Relaxed surfaces of ZnCr2O4 (Fd-3m)

Miller indices refer to the conventional cell with roughly a = 8.3 Å. A slab's termination, or an adsorbate's site, needn't be the most stable one. Unless it was free, the lattice is the bulk crystal's, which may come from another functional.

A (100) slab with H2O added as an adsorbate (Cr16H2O33Zn8), relaxed in r2SCAN+U with the first 15 atoms held:
59
Lattice="8.3178 0 0 0 8.3178 0 0 0 22.6332" pbc="T T F"
Zn 7.28 1.055 6.629
O 4.058 0.157 6.862
O 2.161 1.926 6.869
O 8.148 4.246 6.861
O 6.392 6.155 6.87
O 6.052 2.267 6.975
O 0.169 8.138 6.975
Cr 4.035 2.094 7.052
O 4.261 4.037 7.112
Cr 6.209 4.286 7.057
Cr 0.012 6.117 7.055
O 1.962 6.362 7.11
Cr 2.184 8.306 7.053
Zn 1.067 3.162 7.855
Zn 5.153 7.249 7.852
O 4.226 2.183 8.964
O 6.143 4.072 8.964
Cr 4.147 4.189 9.028
Cr 2.084 6.212 9.031
O 0.086 6.335 8.965
O 1.988 8.215 8.969
Cr 0.009 8.314 9.043
O 6.337 0.107 9.063
O 8.192 1.981 9.057
Cr 6.199 2.094 9.068
O 2.157 4.234 9.143
O 4.069 6.17 9.144
Zn 3.12 1.035 10.071
Zn 7.261 5.209 10.083
O 8.2 0.103 10.979
O 6.308 2.016 11.012
Cr 6.22 0.022 11.123
Cr 8.298 2.076 11.108
Cr 2.076 4.141 11.099
O 4.059 4.246 11.057
O 2.182 6.138 11.139
Cr 4.197 6.222 11.102
O 1.986 2.157 11.194
O 0.088 4.063 11.17
O 6.172 6.336 11.22
O 4.24 8.216 11.184
Zn 5.201 3.124 12.326
Zn 0.874 7.442 12.261
O 0.13 2.204 13.036
O 6.125 8.193 13.048
Cr 4.189 0.093 13.091
Cr 2.087 1.988 13.103
O 1.939 4.033 13.143
Cr 8.242 4.136 13.076
O 4.264 6.391 13.136
Cr 6.292 6.247 13.189
O 2.226 0.039 13.313
O 4.005 1.964 13.291
O 6.368 4.292 13.317
O 8.309 6.094 13.339
Zn 2.5 5.81 13.378
O 6.307 6.234 15.303
H 6.249 5.271 15.413
H 7.242 6.457 15.421

A (100) slab with H2O added as an adsorbate (Cr16H2O33Zn8), relaxed in r2SCAN+U with the first 15 atoms held:
59
Lattice="8.3178 0 0 0 8.3178 0 0 0 22.6332" pbc="T T F"
Zn 7.28 1.055 6.629
O 4.058 0.157 6.862
O 2.161 1.926 6.869
O 8.148 4.246 6.861
O 6.392 6.155 6.87
O 6.052 2.267 6.975
O 0.169 8.138 6.975
Cr 4.035 2.094 7.052
O 4.261 4.037 7.112
Cr 6.209 4.286 7.057
Cr 0.012 6.117 7.055
O 1.962 6.362 7.11
Cr 2.184 8.306 7.053
Zn 1.067 3.162 7.855
Zn 5.153 7.249 7.852
O 4.229 2.182 8.965
O 6.141 4.07 8.965
Cr 4.144 4.189 9.029
Cr 2.083 6.21 9.027
O 0.084 6.333 8.965
O 1.99 8.216 8.968
O 6.34 0.107 9.068
O 8.195 1.98 9.066
Cr 6.202 2.092 9.067
O 2.155 4.231 9.148
O 4.07 6.169 9.148
Cr 0.014 8.313 9.055
Zn 3.115 1.042 10.071
Zn 7.271 5.197 10.073
O 8.217 0.084 10.999
O 6.312 2.012 11.013
Cr 6.227 0.027 11.12
Cr 8.304 2.067 11.119
Cr 2.075 4.161 11.109
O 4.054 4.248 11.061
O 2.177 6.145 11.081
Cr 4.167 6.222 11.108
O 1.985 2.168 11.195
O 0.085 4.068 11.186
O 6.157 6.34 11.191
O 4.233 8.216 11.188
Zn 0.987 7.327 12.208
Zn 5.205 3.109 12.308
O 0.12 2.219 13.045
O 6.109 8.181 13.046
Cr 4.182 0.098 13.09
Cr 2.074 2.001 13.102
O 1.945 4.011 13.146
Cr 8.226 4.143 13.093
Cr 6.303 6.232 13.102
O 4.297 6.377 13.144
O 2.204 0.088 13.327
O 4.003 1.967 13.287
O 6.352 4.306 13.285
O 8.221 6.117 13.327
Zn 2.862 5.452 13.84
H 0.867 6.366 14.655
H 1.949 7.443 14.657
O 1.763 6.548 15.08

A (100) slab with H2O added as an adsorbate (Cr16H2O33Zn8), relaxed in r2SCAN+U with the first 15 atoms held:
59
Lattice="8.3178 0 0 0 8.3178 0 0 0 22.6332" pbc="T T F"
Zn 7.28 1.055 6.629
O 4.058 0.157 6.862
O 2.161 1.926 6.869
O 8.148 4.246 6.861
O 6.392 6.155 6.87
O 6.052 2.267 6.975
O 0.169 8.138 6.975
Cr 4.035 2.094 7.052
O 4.261 4.037 7.112
Cr 6.209 4.286 7.057
Cr 0.012 6.117 7.055
O 1.962 6.362 7.11
Cr 2.184 8.306 7.053
Zn 1.067 3.162 7.855
Zn 5.153 7.249 7.852
O 4.23 2.18 8.967
O 6.143 4.069 8.965
Cr 4.145 4.189 9.029
Cr 2.085 6.209 9.024
O 0.084 6.335 8.966
O 1.991 8.219 8.97
O 6.34 0.109 9.07
O 8.199 1.983 9.077
Cr 6.205 2.094 9.072
O 2.156 4.229 9.149
O 4.069 6.169 9.143
Cr 0.015 8.315 9.054
Zn 3.115 1.045 10.076
Zn 7.272 5.193 10.076
O 8.215 0.088 10.999
O 6.314 2.01 11.019
Cr 6.224 0.025 11.113
Cr 8.306 2.071 11.134
Cr 2.084 4.17 11.113
O 4.058 4.241 11.055
O 2.171 6.146 11.066
Cr 4.161 6.215 11.114
O 1.991 2.165 11.223
O 0.092 4.067 11.19
O 6.15 6.34 11.181
O 4.225 8.217 11.201
Zn 0.926 7.247 12.173
Zn 5.194 3.104 12.319
O 6.111 8.177 13.045
Cr 4.222 0.065 13.104
Cr 2.08 2.071 13.128
O 0.142 2.236 13.065
O 1.978 4.048 13.148
Cr 8.235 4.17 13.099
Cr 6.29 6.211 13.093
O 4.274 6.357 13.116
O 2.157 0.072 13.32
O 4.002 1.941 13.3
O 6.356 4.293 13.277
O 8.197 6.105 13.293
Zn 2.792 5.516 13.981
H 2.058 7.901 14.214
O 2.286 6.759 15.277
H 1.428 6.571 15.665

A (100) slab with NH3 added as an adsorbate (Cr16H3NO32Zn8), relaxed in r2SCAN+U with the first 15 atoms held:
60
Lattice="8.3178 0 0 0 8.3178 0 0 0 22.6332" pbc="T T F"
Zn 7.28 1.055 6.629
O 4.058 0.157 6.862
O 2.161 1.926 6.869
O 8.148 4.246 6.861
O 6.392 6.155 6.87
O 6.052 2.267 6.975
O 0.169 8.138 6.975
Cr 4.035 2.094 7.052
O 4.261 4.037 7.112
Cr 6.209 4.286 7.057
Cr 0.012 6.117 7.055
O 1.962 6.362 7.11
Cr 2.184 8.306 7.053
Zn 1.067 3.162 7.855
Zn 5.153 7.249 7.852
Cr 6.213 2.087 9.041
O 4.234 2.187 8.967
O 6.135 4.067 8.967
Cr 4.137 4.19 9.032
Cr 2.073 6.212 9.028
O 0.078 6.328 8.963
O 1.994 8.217 8.965
O 6.347 0.103 9.056
O 8.203 1.977 9.061
O 2.151 4.233 9.149
O 4.063 6.169 9.141
Cr 0.022 8.307 9.067
Zn 3.103 1.048 10.065
Zn 7.281 5.189 10.09
O 8.232 0.069 11.011
O 6.344 1.978 10.975
Cr 6.242 0.006 11.105
Cr 0.003 2.064 11.124
Cr 2.019 4.184 11.108
O 4.036 4.264 11.139
O 2.162 6.159 11.056
Cr 4.145 6.261 11.096
O 1.982 2.19 11.174
O 0.049 4.066 11.227
O 6.131 6.34 11.165
O 4.236 8.245 11.191
Zn 5.353 2.952 12.252
Zn 1.016 7.268 12.327
O 6.091 8.201 13.035
Cr 4.136 0.088 13.099
Cr 2.046 1.983 13.072
O 0.104 2.198 13.053
Cr 6.299 6.263 13.073
O 4.279 6.37 13.138
O 1.97 4.002 13.151
Cr 8.238 4.148 13.225
O 2.214 0.115 13.294
O 4.002 2.036 13.313
O 6.204 4.312 13.335
O 8.164 6.101 13.304
Zn 3.749 4.579 13.359
N 8.162 3.991 15.328
H 7.162 3.977 15.503
H 0.24 3.127 15.678
H 0.26 4.783 15.802

A (100) slab with NH3 added as an adsorbate (Cr16H3NO32Zn8), relaxed in r2SCAN+U with the first 15 atoms held:
60
Lattice="8.3178 0 0 0 8.3178 0 0 0 22.6332" pbc="T T F"
Zn 7.28 1.055 6.629
O 4.058 0.157 6.862
O 2.161 1.926 6.869
O 8.148 4.246 6.861
O 6.392 6.155 6.87
O 6.052 2.267 6.975
O 0.169 8.138 6.975
Cr 4.035 2.094 7.052
O 4.261 4.037 7.112
Cr 6.209 4.286 7.057
Cr 0.012 6.117 7.055
O 1.962 6.362 7.11
Cr 2.184 8.306 7.053
Zn 1.067 3.162 7.855
Zn 5.153 7.249 7.852
O 4.23 2.18 8.967
O 6.143 4.069 8.965
Cr 4.145 4.189 9.029
Cr 2.084 6.209 9.024
O 0.083 6.335 8.965
O 1.99 8.22 8.969
O 6.34 0.108 9.072
O 8.198 1.983 9.079
Cr 6.204 2.094 9.072
O 2.156 4.229 9.148
O 4.068 6.168 9.144
Cr 0.014 8.315 9.056
Zn 3.113 1.045 10.074
Zn 7.272 5.194 10.075
O 8.214 0.088 11.001
O 6.313 2.01 11.02
Cr 6.223 0.024 11.114
Cr 8.306 2.072 11.134
Cr 2.084 4.173 11.112
O 4.059 4.239 11.055
O 2.169 6.149 11.066
Cr 4.158 6.211 11.116
O 1.991 2.166 11.22
O 0.091 4.067 11.188
O 6.148 6.339 11.181
O 4.223 8.214 11.197
Zn 0.935 7.259 12.184
Zn 5.194 3.105 12.321
O 6.105 8.174 13.047
Cr 4.212 0.064 13.097
Cr 2.081 2.071 13.124
O 0.143 2.238 13.067
O 1.984 4.054 13.139
Cr 8.241 4.173 13.096
Cr 6.289 6.208 13.09
O 4.268 6.35 13.122
O 2.156 0.078 13.34
O 4.005 1.94 13.306
O 6.359 4.291 13.285
O 8.196 6.109 13.294
Zn 2.779 5.518 14.02
H 2.05 7.891 14.262
N 2.148 6.741 15.338
H 1.214 6.53 15.669
H 2.731 6.884 16.155

A (100) slab with NH3 added as an adsorbate (Cr16H3NO32Zn8), relaxed in r2SCAN+U with the first 15 atoms held:
60
Lattice="8.3178 0 0 0 8.3178 0 0 0 22.6332" pbc="T T F"
Zn 7.28 1.055 6.629
O 4.058 0.157 6.862
O 2.161 1.926 6.869
O 8.148 4.246 6.861
O 6.392 6.155 6.87
O 6.052 2.267 6.975
O 0.169 8.138 6.975
Cr 4.035 2.094 7.052
O 4.261 4.037 7.112
Cr 6.209 4.286 7.057
Cr 0.012 6.117 7.055
O 1.962 6.362 7.11
Cr 2.184 8.306 7.053
Zn 1.067 3.162 7.855
Zn 5.153 7.249 7.852
O 4.23 2.183 8.965
O 6.14 4.069 8.964
Cr 4.143 4.189 9.028
Cr 2.081 6.212 9.028
O 0.083 6.334 8.964
O 1.989 8.217 8.967
O 6.341 0.106 9.072
O 8.196 1.979 9.069
Cr 6.203 2.092 9.068
O 2.155 4.233 9.146
O 4.067 6.169 9.145
Cr 0.014 8.312 9.059
Zn 3.114 1.041 10.068
Zn 7.27 5.198 10.069
O 8.219 0.081 11.005
O 6.313 2.011 11.015
Cr 6.228 0.026 11.121
Cr 8.305 2.065 11.119
Cr 2.074 4.167 11.108
O 4.054 4.248 11.059
O 2.172 6.149 11.083
Cr 4.161 6.221 11.106
O 1.986 2.173 11.188
O 0.083 4.066 11.18
O 6.152 6.338 11.185
O 4.234 8.216 11.182
Zn 0.982 7.332 12.247
Zn 5.203 3.111 12.307
O 0.126 2.222 13.048
Cr 4.174 0.096 13.082
Cr 2.081 2.002 13.091
O 1.948 4.024 13.139
Cr 8.228 4.149 13.084
Cr 6.299 6.224 13.091
O 4.282 6.374 13.137
O 6.106 8.173 13.05
O 2.209 0.096 13.331
O 4.009 1.967 13.299
O 6.352 4.298 13.297
O 8.21 6.112 13.33
Zn 2.819 5.494 13.856
H 0.846 6.324 14.987
H 1.999 7.459 15.039
N 1.817 6.481 15.295
H 1.928 6.326 16.288
